Relaxed structures from a DFT study of an adlayer of Me-amd on Ni/Si-terminated NiSi(010) (axes b < a < c)

They can include metastable forms and reference structures, such as a clean host or a free molecule. Learned potentials proposed many of the starting structures, and made any amorphous part.

A slab (C12H27N6Ni40Si40), relaxed in rev-vdW-DF2 with the first 32 atoms held:
125
Lattice="11.2008 0 0 -5.6004 10.3126 0 0 0 25" pbc="T T F"
Ni 1.742 0.04 6
Ni 7.342 0.04 6
Si -0.473 0.931 6
Si 5.128 0.931 6
Ni 1.058 2.618 6
Ni 6.659 2.618 6
Si 3.273 3.509 6
Si 8.873 3.509 6
Ni 1.742 5.196 6
Ni 7.343 5.196 6
Si -0.473 6.087 6
Si 5.128 6.087 6
Ni 1.058 7.774 6
Ni 6.659 7.774 6
Si -2.328 8.666 6
Si 3.273 8.666 6
Si 2.328 1.647 7.682
Si 7.928 1.647 7.682
Ni -1.058 2.538 7.682
Ni 4.542 2.538 7.682
Si 0.473 4.225 7.682
Si 6.073 4.225 7.682
Ni -1.742 5.117 7.682
Ni 3.858 5.117 7.682
Si -3.273 6.803 7.682
Si 2.328 6.803 7.682
Ni -1.058 7.695 7.682
Ni 4.542 7.695 7.682
Si 0.473 9.382 7.682
Si 6.073 9.382 7.682
Ni -1.742 10.273 7.682
Ni 3.858 10.273 7.682
Ni 1.756 0.05 9.318
Si -0.473 6.108 9.348
Ni 6.642 7.8 9.346
Ni 7.347 0.039 9.386
Si -0.489 0.925 9.369
Si 5.117 0.943 9.356
Ni 1.056 2.611 9.378
Ni 6.655 2.62 9.385
Si 3.277 3.511 9.364
Si 8.871 3.521 9.351
Ni 1.75 5.192 9.383
Ni 7.345 5.213 9.374
Si 5.104 6.111 9.368
Ni 1.06 7.789 9.382
Si -2.305 8.687 9.356
Si 3.296 8.685 9.366
Si 2.35 1.596 11.021
Si 8.01 1.626 10.994
Si 0.385 4.215 10.973
Si 5.988 4.234 10.959
Si 2.413 6.809 10.968
Si -3.21 6.866 10.951
Si 0.398 9.396 10.996
Si 6.07 9.424 11
Ni -1.088 2.513 11.051
Ni 4.51 2.528 11.084
Ni -1.732 5.144 11.052
Ni 3.886 5.107 11.123
Ni -1.076 7.689 11.076
Ni 4.533 7.72 11.097
Ni 3.896 10.243 11.121
Ni -1.715 10.274 11.078
Ni 1.027 2.648 12.435
Ni 6.731 2.707 12.41
Ni 1.725 5.226 12.398
Ni 7.288 5.291 12.37
Ni 1.062 7.786 12.411
Ni 7.304 0.066 12.472
Ni 6.723 7.852 12.453
Ni 1.745 0.054 12.576
Si 3.136 3.457 12.647
Si 8.804 3.631 12.623
Si -0.345 0.904 12.713
Si 5.218 1.057 12.683
Si -0.381 6.036 12.66
Si 5.221 6.191 12.658
Si 3.168 8.597 12.712
Si -2.4 8.652 12.716
N -1.884 3.705 14.417
N 4.588 1.131 14.452
H 8.663 1.733 14.48
N 3.44 3.196 14.482
N -0.794 5.791 14.474
N 4.894 6.331 14.496
N 3.64 8.334 14.52
H -0.153 9.553 14.536
H 2.286 4.939 14.59
H 5.875 4.49 14.655
H 0.476 7.431 14.667
H 2.282 9.897 14.739
C 3.938 2.112 15.099
C -1.397 4.761 15.085
C 4.4 7.41 15.129
C 8.831 2.557 15.186
C -0.588 10.28 15.235
C 2.619 4.13 15.268
C 5.72 5.39 15.269
C -0.174 6.816 15.319
C 3.013 9.354 15.367
H 6.719 5.812 15.485
H 7.863 2.763 15.682
H 1.712 3.638 15.662
H -1.44 9.804 15.744
H 3.748 10.088 15.737
H -0.926 7.478 15.779
H 9.573 2.231 15.933
H 5.792 0.228 15.975
H 3.184 4.59 16.094
H 0.464 6.372 16.103
H 5.235 5.1 16.215
H 2.469 8.905 16.216
C 3.695 1.933 16.577
C -1.519 4.789 16.59
C 4.73 7.588 16.592
H 2.847 1.238 16.722
H 5.746 7.235 16.802
H 8.836 4.184 16.932
H 4.671 8.639 16.891
H -1.663 5.813 16.952
H 4.567 1.496 17.078
H 3.446 2.871 17.077
H -0.608 4.392 17.07
H 4.038 7.016 17.234

A slab (C12H27N6Ni40Si40), relaxed in rev-vdW-DF2 with the first 32 atoms held:
125
Lattice="11.2008 0 0 -5.6004 10.3126 0 0 0 25" pbc="T T F"
Ni 1.742 0.04 6
Ni 7.342 0.04 6
Si -0.473 0.931 6
Si 5.128 0.931 6
Ni 1.058 2.618 6
Ni 6.659 2.618 6
Si 3.273 3.509 6
Si 8.873 3.509 6
Ni 1.742 5.196 6
Ni 7.343 5.196 6
Si -0.473 6.087 6
Si 5.128 6.087 6
Ni 1.058 7.774 6
Ni 6.659 7.774 6
Si -2.328 8.666 6
Si 3.273 8.666 6
Si 2.328 1.647 7.682
Si 7.928 1.647 7.682
Ni -1.058 2.538 7.682
Ni 4.542 2.538 7.682
Si 0.473 4.225 7.682
Si 6.073 4.225 7.682
Ni -1.742 5.117 7.682
Ni 3.858 5.117 7.682
Si -3.273 6.803 7.682
Si 2.328 6.803 7.682
Ni -1.058 7.695 7.682
Ni 4.542 7.695 7.682
Si 0.473 9.382 7.682
Si 6.073 9.382 7.682
Ni -1.742 10.273 7.682
Ni 3.858 10.273 7.682
Ni 1.756 0.05 9.318
Si -0.473 6.108 9.348
Ni 6.642 7.8 9.346
Ni 7.347 0.039 9.386
Si -0.489 0.925 9.369
Si 5.117 0.943 9.356
Ni 1.056 2.611 9.378
Ni 6.655 2.62 9.385
Si 3.277 3.511 9.364
Si 8.872 3.521 9.351
Ni 1.75 5.192 9.383
Ni 7.346 5.212 9.374
Si 5.104 6.111 9.367
Ni 1.06 7.789 9.382
Si -2.305 8.687 9.356
Si 3.296 8.685 9.366
Si 2.351 1.596 11.021
Si 8.011 1.626 10.995
Si 0.385 4.215 10.973
Si 5.988 4.234 10.958
Si 2.413 6.809 10.968
Si -3.21 6.865 10.95
Si 0.398 9.396 10.996
Si 6.07 9.424 11
Ni -1.088 2.513 11.052
Ni 4.51 2.528 11.083
Ni -1.732 5.144 11.052
Ni 3.887 5.107 11.122
Ni -1.076 7.689 11.076
Ni 4.533 7.72 11.096
Ni 3.896 10.243 11.121
Ni -1.715 10.274 11.078
Ni 1.027 2.647 12.435
Ni 6.731 2.708 12.41
Ni 1.726 5.225 12.397
Ni 7.289 5.291 12.37
Ni 1.063 7.786 12.412
Ni 7.304 0.066 12.472
Ni 6.723 7.852 12.452
Ni 1.745 0.054 12.576
Si 3.137 3.457 12.647
Si 8.804 3.631 12.623
Si -0.345 0.904 12.713
Si 5.218 1.057 12.682
Si -0.38 6.036 12.661
Si 5.221 6.191 12.657
Si 3.169 8.597 12.712
Si -2.401 8.651 12.714
N -1.883 3.705 14.417
N 4.587 1.13 14.452
H 8.662 1.733 14.478
N 3.443 3.196 14.481
N -0.793 5.79 14.475
N 4.896 6.332 14.496
N 3.642 8.335 14.52
H -0.162 9.548 14.531
H 2.284 4.936 14.59
H 5.878 4.492 14.655
H 0.478 7.429 14.667
H 2.283 9.897 14.739
C 3.939 2.111 15.098
C -1.395 4.76 15.085
C 4.403 7.412 15.128
C 8.832 2.555 15.186
C -0.593 10.275 15.232
C 2.621 4.129 15.268
C 5.723 5.392 15.269
C -0.17 6.814 15.32
C 3.015 9.356 15.367
H 6.722 5.815 15.484
H 7.866 2.762 15.684
H 1.718 3.636 15.666
H -1.448 9.801 15.741
H 3.749 10.091 15.735
H -0.921 7.475 15.783
H 9.576 2.228 15.93
H 5.788 0.218 15.971
H 3.188 4.592 16.092
H 0.469 6.369 16.101
H 5.238 5.103 16.215
H 2.473 8.907 16.216
C 3.689 1.936 16.575
C -1.514 4.784 16.59
C 4.737 7.593 16.59
H 2.797 1.298 16.717
H 5.754 7.242 16.797
H 8.84 4.181 16.933
H 4.676 8.643 16.889
H -1.653 5.808 16.955
H 4.529 1.441 17.073
H 3.501 2.886 17.081
H -0.603 4.383 17.068
H 4.048 7.018 17.235

A slab (C16H36N8Ni40Si40), relaxed in rev-vdW-DF2 with the first 32 atoms held:
140
Lattice="11.2008 0 0 -5.6004 10.3126 0 0 0 25" pbc="T T F"
Ni 1.742 0.04 6
Ni 7.342 0.04 6
Si -0.473 0.931 6
Si 5.128 0.931 6
Ni 1.058 2.618 6
Ni 6.659 2.618 6
Si 3.273 3.509 6
Si 8.873 3.509 6
Ni 1.742 5.196 6
Ni 7.343 5.196 6
Si -0.473 6.087 6
Si 5.128 6.087 6
Ni 1.058 7.774 6
Ni 6.659 7.774 6
Si -2.328 8.666 6
Si 3.273 8.666 6
Si 2.328 1.647 7.682
Si 7.928 1.647 7.682
Ni -1.058 2.538 7.682
Ni 4.542 2.538 7.682
Si 0.473 4.225 7.682
Si 6.073 4.225 7.682
Ni -1.742 5.117 7.682
Ni 3.858 5.117 7.682
Si -3.273 6.803 7.682
Si 2.328 6.803 7.682
Ni -1.058 7.695 7.682
Ni 4.542 7.695 7.682
Si 0.473 9.382 7.682
Si 6.073 9.382 7.682
Ni -1.742 10.273 7.682
Ni 3.858 10.273 7.682
Ni 1.751 0.045 9.373
Ni 7.352 0.044 9.374
Si -0.499 0.944 9.365
Si 5.103 0.946 9.364
Ni 1.049 2.625 9.379
Ni 6.652 2.626 9.379
Si 3.29 3.53 9.361
Si 8.891 3.529 9.364
Ni 1.75 5.201 9.373
Ni 7.352 5.201 9.374
Si -0.5 6.1 9.367
Si 5.103 6.102 9.363
Ni 1.049 7.781 9.377
Ni 6.651 7.782 9.38
Si -2.31 8.686 9.363
Si 3.29 8.685 9.361
Si 2.411 1.643 10.957
Si 8.008 1.638 10.962
Si 0.396 4.247 10.956
Si 5.998 4.251 10.959
Si -3.19 6.795 10.96
Si 2.408 6.798 10.959
Si 0.396 9.406 10.956
Si 5.997 9.404 10.958
Ni -1.081 2.534 11.087
Ni 4.524 2.538 11.083
Ni -1.709 5.108 11.15
Ni 3.888 5.112 11.138
Ni -1.079 7.691 11.084
Ni 4.522 7.692 11.085
Ni -1.709 10.27 11.144
Ni 3.888 10.263 11.142
Ni 1.711 0.082 12.424
Ni 7.308 0.076 12.432
Ni 1.094 2.683 12.368
Ni 6.697 2.687 12.371
Ni 1.703 5.238 12.428
Ni 7.315 5.232 12.43
Ni 1.09 7.84 12.365
Ni 6.701 7.842 12.373
Si -0.368 1.029 12.679
Si 5.231 1.037 12.685
Si 3.178 3.467 12.666
Si 8.781 3.457 12.683
Si -0.373 6.191 12.69
Si 5.236 6.188 12.675
Si -2.416 8.625 12.671
Si 3.173 8.611 12.674
N 10.363 1.126 14.508
N 4.8 1.216 14.522
N 9.126 3.125 14.518
N 3.517 3.185 14.507
N 4.785 6.298 14.509
N -0.823 6.359 14.523
N 3.494 8.262 14.512
N -2.055 8.361 14.509
H 5.998 4.638 14.588
H 2.253 4.812 14.581
H 5.902 9.718 14.601
H -3.26 10.037 14.601
H 0.183 4.561 14.724
H 8.065 4.892 14.718
H 0.27 9.774 14.705
H 2.38 9.992 14.688
C 9.729 2.111 15.154
C 4.178 2.22 15.155
C 4.119 7.263 15.151
C -1.42 7.378 15.157
C -0.051 0.181 15.293
C 5.61 0.318 15.336
C 8.314 4.018 15.337
C 2.652 4.063 15.286
C -0.054 5.432 15.345
C 5.614 5.388 15.291
C 2.649 9.132 15.32
C -2.89 9.264 15.294
H 7.374 3.526 15.642
H 1.718 8.617 15.616
H 0.824 0.674 15.75
H 6.545 0.81 15.66
H 1.802 3.507 15.72
H 0.892 5.892 15.681
H 6.471 5.916 15.745
H -3.756 8.732 15.725
H 3.174 4.604 16.088
H 5.062 4.865 16.084
H -2.347 9.774 16.101
H 4.969 10.007 16.086
H -2.37 4.364 16.243
H -0.604 5.099 16.236
H 3.144 9.504 16.23
H -0.515 10.272 16.234
C 9.665 2.101 16.667
C 4.245 2.237 16.668
C 4.04 7.245 16.663
C -1.361 7.387 16.67
H 8.619 2.131 17.01
H 5.289 2.155 17.008
H 2.99 7.249 16.995
H -0.324 7.258 17.017
H 10.141 1.225 17.109
H 3.699 1.38 17.097
H -1.036 2.992 17.083
H 3.818 3.142 17.102
H 4.532 6.377 17.105
H -1.948 6.552 17.09
H 4.515 8.143 17.093
H -1.75 8.309 17.105

A slab (C16H36N8Ni40Si40), relaxed in rev-vdW-DF2 with the first 32 atoms held:
140
Lattice="11.2008 0 0 -5.6004 10.3126 0 0 0 25" pbc="T T F"
Ni 1.742 0.04 6
Ni 7.342 0.04 6
Si -0.473 0.931 6
Si 5.128 0.931 6
Ni 1.058 2.618 6
Ni 6.659 2.618 6
Si 3.273 3.509 6
Si 8.873 3.509 6
Ni 1.742 5.196 6
Ni 7.343 5.196 6
Si -0.473 6.087 6
Si 5.128 6.087 6
Ni 1.058 7.774 6
Ni 6.659 7.774 6
Si -2.328 8.666 6
Si 3.273 8.666 6
Si 2.328 1.647 7.682
Si 7.928 1.647 7.682
Ni -1.058 2.538 7.682
Ni 4.542 2.538 7.682
Si 0.473 4.225 7.682
Si 6.073 4.225 7.682
Ni -1.742 5.117 7.682
Ni 3.858 5.117 7.682
Si -3.273 6.803 7.682
Si 2.328 6.803 7.682
Ni -1.058 7.695 7.682
Ni 4.542 7.695 7.682
Si 0.473 9.382 7.682
Si 6.073 9.382 7.682
Ni -1.742 10.273 7.682
Ni 3.858 10.273 7.682
Ni 1.75 0.042 9.37
Ni 7.352 0.046 9.376
Si -0.503 0.944 9.37
Si 5.1 0.951 9.365
Ni 1.049 2.624 9.373
Ni 6.647 2.626 9.38
Si 3.299 3.521 9.37
Si 8.884 3.534 9.36
Ni 1.756 5.198 9.372
Ni 7.348 5.203 9.376
Si -0.501 6.11 9.364
Si 5.105 6.094 9.363
Ni 1.055 7.782 9.377
Ni 6.648 7.78 9.377
Si -2.309 8.687 9.36
Si 3.291 8.683 9.366
Si 2.414 1.638 10.947
Si 0.382 4.26 10.933
Si 8.002 1.642 10.966
Si 6.006 4.241 10.971
Si -3.193 6.809 10.96
Si 2.416 6.784 10.959
Si 0.399 9.411 10.957
Si 5.992 9.402 10.951
Ni -1.099 2.544 11.073
Ni 4.528 2.531 11.118
Ni 3.894 5.089 11.13
Ni -1.074 7.696 11.082
Ni 4.523 7.681 11.086
Ni -1.71 10.271 11.141
Ni -1.713 5.129 11.153
Ni 3.889 10.262 11.152
Ni 1.06 2.675 12.305
Ni 1.688 0.09 12.425
Ni 7.334 0.064 12.431
Ni 6.714 2.69 12.408
Ni 1.721 5.203 12.416
Ni 7.316 5.247 12.432
Ni 1.114 7.85 12.354
Ni 6.683 7.84 12.374
Si -0.395 1.045 12.69
Si 5.261 1.008 12.677
Si 3.139 3.408 12.705
Si 8.796 3.494 12.68
Si -0.337 6.191 12.684
Si 5.237 6.169 12.674
Si -2.435 8.633 12.652
Si 3.198 8.597 12.693
N 4.839 1.095 14.507
N 10.379 1.258 14.527
N 3.282 2.848 14.527
N 9.225 3.309 14.506
N 4.705 6.18 14.479
N -0.587 6.546 14.536
N 3.544 8.227 14.525
N -2.12 8.328 14.49
H 5.79 4.403 14.557
H 8.02 5.004 14.611
H 0.394 9.709 14.647
H -3.295 10.019 14.625
H 1.379 3.635 14.667
H 1.295 5.717 14.674
H 5.7 9.725 14.74
H 2.555 10.032 14.763
C 4.094 7.168 15.141
C -1.401 7.417 15.15
C 4.103 1.998 15.158
C 9.847 2.317 15.156
C 5.672 0.211 15.307
C 2.212 3.408 15.349
C 8.49 4.286 15.309
C 5.357 5.128 15.262
C -2.981 9.192 15.284
C -0.085 0.304 15.351
C 0.46 5.951 15.358
C 2.77 9.135 15.363
H -3.89 8.661 15.617
H 0.887 0.719 15.663
H 6.572 0.729 15.682
H 1.812 8.677 15.661
H 0.139 5.013 15.847
H 7.69 3.803 15.896
H 2.506 4.34 15.867
H 4.643 4.605 15.91
H 6.174 5.536 15.881
H -2.055 4.85 15.984
H 1.858 2.683 16.099
H 0.829 6.649 16.127
H -2.468 9.609 16.164
H -0.473 10.106 16.168
H 10.565 0.013 16.256
H 3.3 9.44 16.275
C 4.225 2.062 16.668
C -1.268 2.357 16.667
C 4.017 7.124 16.653
C -1.537 7.357 16.659
H -2.598 7.407 16.943
H 5.283 2 16.962
H -0.263 2.083 17.014
H 2.982 7.259 16.998
H 9.226 1.635 17.113
H 3.817 2.994 17.07
H -1.506 3.341 17.076
H 4.391 6.189 17.071
H -1.121 6.432 17.069
H 4.612 7.945 17.091
H 3.701 1.229 17.168
H -1.027 8.198 17.159

A slab (C16H36N8Ni40Si40), relaxed in rev-vdW-DF2 with the first 32 atoms held:
140
Lattice="11.2008 0 0 -5.6004 10.3126 0 0 0 25" pbc="T T F"
Ni 1.742 0.04 6
Ni 7.342 0.04 6
Si -0.473 0.931 6
Si 5.128 0.931 6
Ni 1.058 2.618 6
Ni 6.659 2.618 6
Si 3.273 3.509 6
Si 8.873 3.509 6
Ni 1.742 5.196 6
Ni 7.343 5.196 6
Si -0.473 6.087 6
Si 5.128 6.087 6
Ni 1.058 7.774 6
Ni 6.659 7.774 6
Si -2.328 8.666 6
Si 3.273 8.666 6
Si 2.328 1.647 7.682
Si 7.928 1.647 7.682
Ni -1.058 2.538 7.682
Ni 4.542 2.538 7.682
Si 0.473 4.225 7.682
Si 6.073 4.225 7.682
Ni -1.742 5.117 7.682
Ni 3.858 5.117 7.682
Si -3.273 6.803 7.682
Si 2.328 6.803 7.682
Ni -1.058 7.695 7.682
Ni 4.542 7.695 7.682
Si 0.473 9.382 7.682
Si 6.073 9.382 7.682
Ni -1.742 10.273 7.682
Ni 3.858 10.273 7.682
Ni 1.751 0.042 9.369
Ni 7.352 0.046 9.375
Si -0.502 0.944 9.368
Si 5.1 0.951 9.363
Ni 1.049 2.624 9.372
Ni 6.647 2.626 9.379
Si 3.298 3.521 9.368
Si 8.883 3.534 9.358
Ni 1.757 5.198 9.371
Ni 7.349 5.203 9.376
Si -0.5 6.11 9.362
Si 5.106 6.094 9.362
Ni 1.055 7.783 9.377
Ni 6.648 7.78 9.377
Si -2.309 8.687 9.359
Si 3.29 8.683 9.364
Si 2.415 1.638 10.945
Si 0.381 4.261 10.931
Si 5.992 9.402 10.95
Si 8.002 1.642 10.964
Si 6.006 4.24 10.97
Si -3.193 6.809 10.959
Si 2.417 6.783 10.957
Si 0.399 9.411 10.956
Ni -1.099 2.544 11.07
Ni 4.528 2.531 11.116
Ni 3.894 5.088 11.128
Ni -1.074 7.696 11.08
Ni 4.523 7.68 11.083
Ni -1.71 10.271 11.139
Ni 3.889 10.262 11.149
Ni -1.713 5.128 11.151
Ni 1.059 2.675 12.301
Ni 1.689 0.09 12.422
Ni 7.335 0.063 12.428
Ni 6.714 2.69 12.405
Ni 1.721 5.204 12.413
Ni 7.316 5.247 12.431
Ni 1.115 7.849 12.35
Ni 6.683 7.841 12.372
Si -2.435 8.634 12.649
Si -0.394 1.044 12.687
Si 5.263 1.008 12.674
Si 3.138 3.407 12.701
Si 8.796 3.494 12.677
Si -0.336 6.19 12.682
Si 5.237 6.169 12.671
Si 3.198 8.597 12.69
N 4.84 1.091 14.502
N 10.379 1.257 14.523
N 3.282 2.844 14.522
N 9.227 3.309 14.501
H 5.786 4.4 14.548
N 4.703 6.178 14.474
N -0.587 6.542 14.532
N 3.545 8.227 14.52
N -2.118 8.326 14.486
H 8.02 5.005 14.606
H 0.399 9.709 14.638
H -3.289 10.021 14.624
H 1.378 3.63 14.662
H 1.294 5.711 14.67
H 5.704 9.727 14.733
H 2.56 10.034 14.76
C 4.092 7.166 15.136
C -1.402 7.413 15.146
C 4.102 1.993 15.153
C 9.847 2.316 15.151
C 5.673 0.207 15.302
C -0.083 0.304 15.345
C 2.21 3.401 15.344
C 8.489 4.285 15.304
C 5.353 5.124 15.254
C -2.979 9.191 15.281
C 0.459 5.945 15.355
C 2.773 9.136 15.359
H -3.89 8.662 15.609
H 0.888 0.72 15.659
H 6.57 0.725 15.682
H 1.815 8.68 15.656
H 0.136 5.007 15.841
H 7.687 3.8 15.887
H 2.504 4.331 15.865
H 4.638 4.599 15.9
H 6.17 5.528 15.876
H -2.059 4.847 15.982
H 1.855 2.673 16.092
H 0.828 6.642 16.124
H 10.567 0.01 16.25
H -2.466 9.603 16.164
H -0.475 10.096 16.157
H 3.305 9.439 16.272
C 4.011 7.118 16.647
C 4.22 2.054 16.663
C -1.272 2.355 16.662
C -1.542 7.35 16.654
H -2.605 7.394 16.934
H 5.277 1.988 16.96
H -0.27 2.072 17.011
H 2.975 7.25 16.991
H 9.215 1.638 17.106
H 3.814 2.987 17.065
H -1.503 3.342 17.069
H 4.386 6.181 17.063
H -1.123 6.427 17.065
H 4.604 7.938 17.089
H 3.692 1.222 17.16
H -1.04 8.195 17.156

A slab (C16H36N8Ni40Si40), relaxed in rev-vdW-DF2 with the first 32 atoms held:
140
Lattice="11.2008 0 0 -5.6004 10.3126 0 0 0 25" pbc="T T F"
Ni 1.742 0.04 6
Ni 7.342 0.04 6
Si -0.473 0.931 6
Si 5.128 0.931 6
Ni 1.058 2.618 6
Ni 6.659 2.618 6
Si 3.273 3.509 6
Si 8.873 3.509 6
Ni 1.742 5.196 6
Ni 7.343 5.196 6
Si -0.473 6.087 6
Si 5.128 6.087 6
Ni 1.058 7.774 6
Ni 6.659 7.774 6
Si -2.328 8.666 6
Si 3.273 8.666 6
Si 2.328 1.647 7.682
Si 7.928 1.647 7.682
Ni -1.058 2.538 7.682
Ni 4.542 2.538 7.682
Si 0.473 4.225 7.682
Si 6.073 4.225 7.682
Ni -1.742 5.117 7.682
Ni 3.858 5.117 7.682
Si -3.273 6.803 7.682
Si 2.328 6.803 7.682
Ni -1.058 7.695 7.682
Ni 4.542 7.695 7.682
Si 0.473 9.382 7.682
Si 6.073 9.382 7.682
Ni -1.742 10.273 7.682
Ni 3.858 10.273 7.682
Ni 1.75 0.044 9.373
Ni 7.356 0.041 9.368
Si -0.495 0.937 9.362
Si 5.09 0.959 9.374
Ni 1.05 2.621 9.373
Ni 6.647 2.626 9.374
Si 3.302 3.519 9.373
Si 8.879 3.531 9.355
Ni 1.758 5.194 9.368
Ni 7.349 5.207 9.377
Si -0.501 6.109 9.362
Si 5.103 6.101 9.361
Ni 1.055 7.779 9.373
Ni 6.646 7.783 9.377
Si -2.312 8.696 9.361
Si 3.297 8.675 9.369
Si 8.011 1.632 10.95
Si 0.376 4.259 10.926
Si 2.425 6.776 10.948
Si 0.388 9.419 10.93
Si 2.415 1.642 10.95
Si 6.004 4.248 10.963
Si -3.204 6.815 10.967
Si 6.007 9.397 10.967
Ni -1.098 2.533 11.062
Ni 4.53 2.533 11.126
Ni -1.72 5.123 11.137
Ni 3.897 5.089 11.129
Ni -1.095 7.707 11.071
Ni 4.535 7.677 11.109
Ni 3.895 10.246 11.127
Ni -1.705 10.287 11.186
Ni 1.043 2.67 12.298
Ni 1.082 7.836 12.292
Ni 7.345 0.043 12.405
Ni 1.697 0.096 12.443
Ni 6.737 2.703 12.371
Ni 1.715 5.199 12.407
Ni 7.333 5.236 12.432
Ni 6.701 7.849 12.416
Si -0.396 1.024 12.674
Si 5.303 1.021 12.709
Si 3.123 3.399 12.715
Si 8.818 3.478 12.684
Si -0.356 6.188 12.658
Si 5.259 6.158 12.674
Si -2.415 8.646 12.679
Si 3.162 8.559 12.694
N 10.297 1.124 14.489
N 3.232 2.755 14.535
N 9.222 3.225 14.515
N 4.74 6.16 14.472
N -0.614 6.488 14.515
N 3.31 8.029 14.517
N -1.985 8.409 14.496
H 7.087 0.701 14.631
N 5.157 1.436 14.564
H 1.225 3.279 14.599
H 5.768 4.355 14.587
H 8.088 4.966 14.643
H 1.176 5.462 14.608
H 5.622 9.57 14.614
H -3.051 10.194 14.649
H 1.478 8.972 14.662
C 9.772 2.171 15.145
C 4.044 7.09 15.133
C -1.313 7.447 15.142
C 4.209 2.131 15.204
C 10.913 0.067 15.292
C 6.319 1.035 15.346
C 2.041 3.094 15.315
C 8.513 4.212 15.331
C 5.395 5.131 15.273
C 0.352 5.726 15.3
C 2.297 8.685 15.339
C -2.691 9.391 15.319
H -0.067 4.783 15.689
H 0.616 0.428 15.811
H 6.26 5.533 15.828
H -3.574 8.95 15.811
H 2.673 9.597 15.835
H 6.738 1.876 15.921
H 7.682 3.754 15.891
H 2.181 3.998 15.936
H 6.085 0.211 16.047
H 1.747 2.256 15.967
H -2.028 4.731 16.041
H 4.691 4.685 15.99
H 4.621 9.979 16.048
H 0.777 6.304 16.133
H 1.888 8.012 16.105
H -2.031 9.83 16.082
C 4.093 7.074 16.647
C 9.79 2.131 16.657
C 4.279 2.204 16.715
C -1.373 7.439 16.656
H 9.06 1.394 17.036
H -0.424 1.821 17.028
H 5.242 2.631 17.035
H 5.103 6.818 16.994
H -2.397 7.645 16.996
H 3.486 2.82 17.145
H -1.653 3.096 17.107
H 3.404 6.325 17.076
H -1.069 6.475 17.072
H 3.83 8.05 17.068
H -0.724 8.217 17.096
H 4.22 1.201 17.17

A slab (C20H45N10Ni40Si40), relaxed in rev-vdW-DF2 with the first 32 atoms held:
155
Lattice="11.2008 0 0 -5.6004 10.3126 0 0 0 25" pbc="T T F"
Ni 1.742 0.04 6
Ni 7.342 0.04 6
Si -0.473 0.931 6
Si 5.128 0.931 6
Ni 1.058 2.618 6
Ni 6.659 2.618 6
Si 3.273 3.509 6
Si 8.873 3.509 6
Ni 1.742 5.196 6
Ni 7.343 5.196 6
Si -0.473 6.087 6
Si 5.128 6.087 6
Ni 1.058 7.774 6
Ni 6.659 7.774 6
Si -2.328 8.666 6
Si 3.273 8.666 6
Si 2.328 1.647 7.682
Si 7.928 1.647 7.682
Ni -1.058 2.538 7.682
Ni 4.542 2.538 7.682
Si 0.473 4.225 7.682
Si 6.073 4.225 7.682
Ni -1.742 5.117 7.682
Ni 3.858 5.117 7.682
Si -3.273 6.803 7.682
Si 2.328 6.803 7.682
Ni -1.058 7.695 7.682
Ni 4.542 7.695 7.682
Si 0.473 9.382 7.682
Si 6.073 9.382 7.682
Ni -1.742 10.273 7.682
Ni 3.858 10.273 7.682
Si 5.128 6.126 9.346
Ni 1.051 7.786 9.348
Ni 7.339 0.043 9.362
Ni 1.755 0.055 9.367
Si -0.469 0.91 9.376
Si 5.053 0.94 9.386
Ni 1.059 2.593 9.421
Ni 6.65 2.608 9.355
Si 3.258 3.484 9.36
Si 8.885 3.52 9.354
Ni 1.751 5.183 9.36
Ni 7.357 5.209 9.365
Si -0.492 6.109 9.356
Ni 6.647 7.825 9.375
Si -2.326 8.702 9.366
Si 3.321 8.714 9.368
Si 8.05 1.627 10.928
Si 0.385 4.237 10.947
Si 5.965 4.232 10.907
Si 2.473 6.814 10.875
Si 0.332 9.409 10.892
Si -3.24 6.832 10.966
Si 2.303 1.5 11.142
Ni -1.057 2.522 11.086
Ni 4.494 2.493 11.054
Ni -1.741 5.125 11.079
Ni 3.89 5.107 11.068
Ni -1.15 7.699 11.083
Ni 4.59 7.747 11.083
Si -5.048 9.464 11.139
Ni 3.962 10.26 11.151
Ni -1.769 10.226 11.308
Ni 1.039 7.789 12.176
Ni 7.329 0.03 12.313
Ni 6.73 2.706 12.292
Ni 1.746 5.248 12.332
Ni 7.269 5.236 12.372
Ni 1.072 2.716 12.454
Ni 6.751 7.805 12.515
Si 5.311 1.037 12.647
Si 3.214 3.501 12.625
Si 8.785 3.525 12.626
Si -0.353 6.118 12.604
Si 5.193 6.193 12.633
Si 3.106 8.549 12.606
Si -0.453 1.08 12.787
Si -2.371 8.583 12.88
Ni -4.011 10.308 13.021
N 5.398 1.704 14.428
N 3.787 3.418 14.423
H 0.451 4.353 14.447
N -0.699 6.087 14.441
N 3.028 7.891 14.361
H 1.126 8.73 14.352
H 7.173 0.623 14.473
N 9.973 1.204 14.49
H 1.797 2.103 14.535
N 9.098 3.37 14.466
H 2.548 5.064 14.542
H 8.117 5.191 14.512
N 4.818 6.421 14.452
H 6.101 4.851 14.619
N -1.582 8.271 14.561
H 4.938 9.517 14.733
H 3.833 0.01 14.838
C 9.484 2.272 15.126
C 4.645 2.618 15.064
C -1.103 7.159 15.138
C 3.918 7.181 15.068
C 1.804 8.243 15.072
N 1.533 0.161 15.213
C 6.573 1.245 15.164
C 2.981 4.32 15.23
C 8.372 4.385 15.214
C 0.073 5.085 15.175
C 5.816 5.715 15.227
C 4.385 10.289 15.274
H 6.678 6.379 15.387
H 1.324 7.336 15.447
C -1.412 9.459 15.393
H 3.349 9.982 15.444
C 1.668 1.571 15.489
H 7.176 2.104 15.463
H 7.442 3.973 15.629
H -0.35 9.567 15.636
H 2.158 3.791 15.73
H 0.928 5.555 15.68
H -0.497 4.55 15.943
H 1.965 8.921 15.929
H 0.785 2.032 15.977
H -2.265 4.824 16.046
H 3.57 4.836 15.989
H 6.336 0.66 16.067
H 2.535 1.794 16.134
H 10.475 0.101 16.244
H 5.439 5.356 16.194
N -4.255 8.39 16.303
H -1.982 9.403 16.326
C -4.17 9.712 16.325
C 9.338 2.206 16.634
C 4.806 2.699 16.571
C -0.966 7.154 16.644
C 3.804 7.233 16.573
H 8.686 1.376 16.942
H 5.765 3.163 16.853
H 2.856 6.784 16.913
H 3.804 8.28 16.909
H 4.806 1.684 16.993
H -0.863 6.143 17.049
H -0.095 7.736 16.987
H -0.883 2.022 17.099
H 8.929 3.125 17.059
H 4.004 3.257 17.057
H 4.624 6.732 17.082
H -1.856 7.612 17.082
H 7.077 6.628 17.427
C 6.961 7.714 17.583
C 1.429 0.084 17.703
H 1.175 1.147 17.688
H 2.427 0.001 18.173
H 6.037 7.845 18.189
H -3.413 8.017 18.262
H -4.875 9.893 18.382
